Relaxed surfaces of BaMgLi2Te3 (C2/m)

Miller indices refer to the conventional cell with roughly a = 8.1 Å, b = 14.0 Å, c = 7.8 Å, beta = 90.5°. A slab's termination, or an adsorbate's site, needn't be the most stable one. Unless it was free, the lattice is the bulk crystal's, which may come from another functional.

A (201) slab (6 Ba, 12 Li, 6 Mg and 18 Te atoms), relaxed in r2SCAN:
42
Lattice="11.4587 0 0 2.7834 11.1155 0 0 0 25.2523" pbc="T T F"
Li 11.099 2.833 8.317
Li 5.445 10.079 8.317
Mg 8.392 6.55 8.425
Te 2.242 1.75 8.732
Te 10.824 5.448 8.748
Te 7.914 9.177 8.748
Ba 5.819 1.416 8.949
Ba 2.787 5.301 8.949
Te 6.278 4.9 8.97
Te 9.181 1.207 9.251
Te 3.401 8.613 9.251
Mg 0.157 0.123 10.002
Li 8.78 3.886 10.112
Li 5.902 7.574 10.112
Li 11.157 5.66 11.536
Li 8.2 9.448 11.536
Mg 2.649 2.067 11.565
Te 5.125 1.038 12.292
Te 2.252 4.72 12.292
Te 10.781 8.414 12.48
Ba 8.563 0.796 12.626
Ba 2.852 8.113 12.626
Te 0.635 0.495 12.772
Te 9.164 4.19 12.961
Te 6.29 7.872 12.961
Li 11.718 3.25 13.716
Mg 8.767 6.842 13.687
Li 5.999 10.578 13.716
Li 5.513 1.336 15.141
Li 2.635 5.024 15.141
Mg 11.259 8.787 15.251
Te 8.015 0.297 16.001
Te 2.235 7.703 16.001
Ba 8.629 3.609 16.304
Te 5.138 4.01 16.283
Ba 5.597 7.494 16.304
Te 12.05 3.462 16.504
Te 9.174 7.16 16.521
Te 6.285 10.848 16.504
Mg 3.024 2.36 16.827
Li 11.775 6.076 16.935
Li 8.754 9.947 16.935

A (111) slab (4 Ba, 8 Li, 4 Mg and 12 Te atoms), relaxed in r2SCAN:
28
Lattice="8.1379 0 0 -4.02 10.6932 0 0 0 25.2505" pbc="T T F"
Te 1.317 9.257 7.827
Ba -0.253 6.199 8.284
Li 0.806 1.344 8.448
Te 6.893 2.979 8.446
Li -0.975 9.62 9.212
Mg 5.425 0.873 9.448
Te -2.766 7.746 9.77
Mg 2.702 8.372 10.063
Te 2.736 1.361 10.314
Te 1.317 6.259 11.303
Ba 0.01 3.103 11.701
Li -2.729 9.853 11.653
Te 2.677 10.604 11.863
Li -1.352 6.922 12.042
Li 1.409 8.363 13.208
Te 5.518 4.682 13.387
Ba 4.068 1.489 13.549
Li 2.787 5.433 13.598
Te -1.26 9.027 13.948
Te 1.341 3.231 14.937
Mg 5.494 6.913 15.187
Te 2.824 7.539 15.481
Mg -1.347 3.719 15.803
Li 1.032 5.665 16.038
Te 5.323 1.614 16.805
Li 3.271 3.248 16.803
Ba 0.31 9.087 16.967
Te -1.259 6.028 17.424

A (001) slab (4 Ba, 8 Li, 4 Mg and 12 Te atoms), relaxed in r2SCAN:
28
Lattice="8.1293 0 0 -4.0647 7.0501 0 0 0 30.0736" pbc="T T F"
Li 6.803 2.242 8.103
Li 2.738 4.808 8.103
Mg 2.567 0 8.306
Te 1.389 2.425 8.642
Te 5.454 4.625 8.642
Te 5.273 0 8.754
Ba 4.082 2.433 10.985
Ba 0.017 4.617 10.985
Te 2.784 0 13.21
Te 6.779 2.34 13.188
Te 2.714 4.71 13.188
Mg 5.51 0 14.016
Li 1.355 2.396 14.065
Li 5.42 4.654 14.065
Li -1.274 2.396 16.009
Li 2.791 4.654 16.009
Mg 2.7 0 16.057
Te 5.426 0 16.864
Te 1.431 2.34 16.885
Te -2.634 4.71 16.885
Ba 4.128 2.433 19.088
Ba 0.064 4.617 19.088
Te 2.938 0 21.32
Te -1.308 2.425 21.431
Te 2.757 4.625 21.431
Mg 5.643 0 21.768
Li 1.407 2.242 21.971
Li -2.657 4.808 21.971
